Relaxed surfaces of La2Ni2In (P4/mbm)

Miller indices refer to the conventional cell with roughly a = 7.6 Å, c = 3.9 Å. A slab's termination, or an adsorbate's site, needn't be the most stable one. Unless it was free, the lattice is the bulk crystal's, which may come from another functional.

A (001) slab (6 In, 12 La and 12 Ni atoms), relaxed in r2SCAN with the first 14 atoms held:
30
Lattice="7.6147 0 0 0 7.6147 0 0 0 25.3632" pbc="T T F"
La 2.451 1.356 6.738
La 6.258 2.451 6.738
La 1.356 5.164 6.738
La 5.164 6.258 6.738
Ni 4.721 0.913 8.357
Ni 0.913 2.894 8.357
Ni 6.701 4.721 8.357
Ni 2.894 6.701 8.357
In 0 0 8.5
In 3.807 3.807 8.5
La 2.452 1.355 10.459
La 6.259 2.452 10.459
La 1.355 5.163 10.459
La 5.163 6.259 10.459
Ni 4.703 0.895 12.326
Ni 0.895 2.912 12.326
Ni 6.719 4.703 12.326
Ni 2.912 6.719 12.326
In 0 0 12.389
In 3.807 3.807 12.389
La 2.452 1.356 14.361
La 6.259 2.452 14.361
La 1.356 5.163 14.361
La 5.163 6.259 14.361
Ni 4.687 0.879 16.09
Ni 0.879 2.928 16.09
Ni 6.735 4.687 16.09
Ni 2.928 6.735 16.09
In 0 0 16.3
In 3.807 3.807 16.3

A (001) slab with S added as an adsorbate (6 In, 12 La, 12 Ni and 1 S atoms), relaxed in r2SCAN with the first 16 atoms held:
31
Lattice="7.6147 0 0 0 7.6147 0 0 0 25.3632" pbc="T T F"
In 0 0 6.52
In 3.807 3.807 6.52
Ni 4.687 0.88 6.731
Ni 0.88 2.928 6.731
Ni 6.735 4.687 6.731
Ni 2.928 6.735 6.731
La 2.448 1.36 8.467
La 6.255 2.448 8.467
La 1.36 5.167 8.467
La 5.167 6.255 8.467
In 0 0 10.459
Ni 4.694 0.887 10.459
Ni 0.887 2.92 10.459
In 3.807 3.807 10.459
Ni 6.728 4.694 10.459
Ni 2.92 6.728 10.459
La 2.451 1.308 12.368
La 6.306 2.451 12.368
La 1.308 5.164 12.368
La 5.164 6.306 12.368
In 3.807 3.807 14.069
In 0 0 14.411
Ni 4.683 0.933 14.481
Ni 0.933 2.931 14.481
Ni 6.682 4.683 14.481
Ni 2.931 6.682 14.481
La 2.453 1.455 16.139
La 6.16 2.453 16.139
La 1.455 5.161 16.139
La 5.161 6.16 16.139
S 3.807 3.807 17.304

A (001) slab with S added as an adsorbate (6 In, 12 La, 12 Ni and 1 S atoms), relaxed in r2SCAN with the first 16 atoms held:
31
Lattice="7.6147 0 0 0 7.6147 0 0 0 25.3632" pbc="T T F"
In 0 0 6.52
In 3.807 3.807 6.52
Ni 4.687 0.88 6.731
Ni 0.88 2.928 6.731
Ni 6.735 4.687 6.731
Ni 2.928 6.735 6.731
La 2.448 1.36 8.467
La 6.255 2.448 8.467
La 1.36 5.167 8.467
La 5.167 6.255 8.467
In 0 0 10.459
Ni 4.694 0.887 10.459
Ni 0.887 2.92 10.459
In 3.807 3.807 10.459
Ni 6.728 4.694 10.459
Ni 2.92 6.728 10.459
La 2.49 1.317 12.368
La 6.278 2.475 12.366
La 1.332 5.144 12.366
La 5.149 6.273 12.356
In 7.608 0.014 14.327
Ni 0.93 2.878 14.327
In 3.793 3.814 14.327
Ni 4.751 0.844 14.455
Ni 6.707 4.715 14.49
Ni 2.964 6.671 14.455
La 5.161 6.262 16.073
La 2.358 1.449 16.174
La 6.285 2.468 16.174
La 1.339 5.137 16.174
S 0.79 3.018 17.968
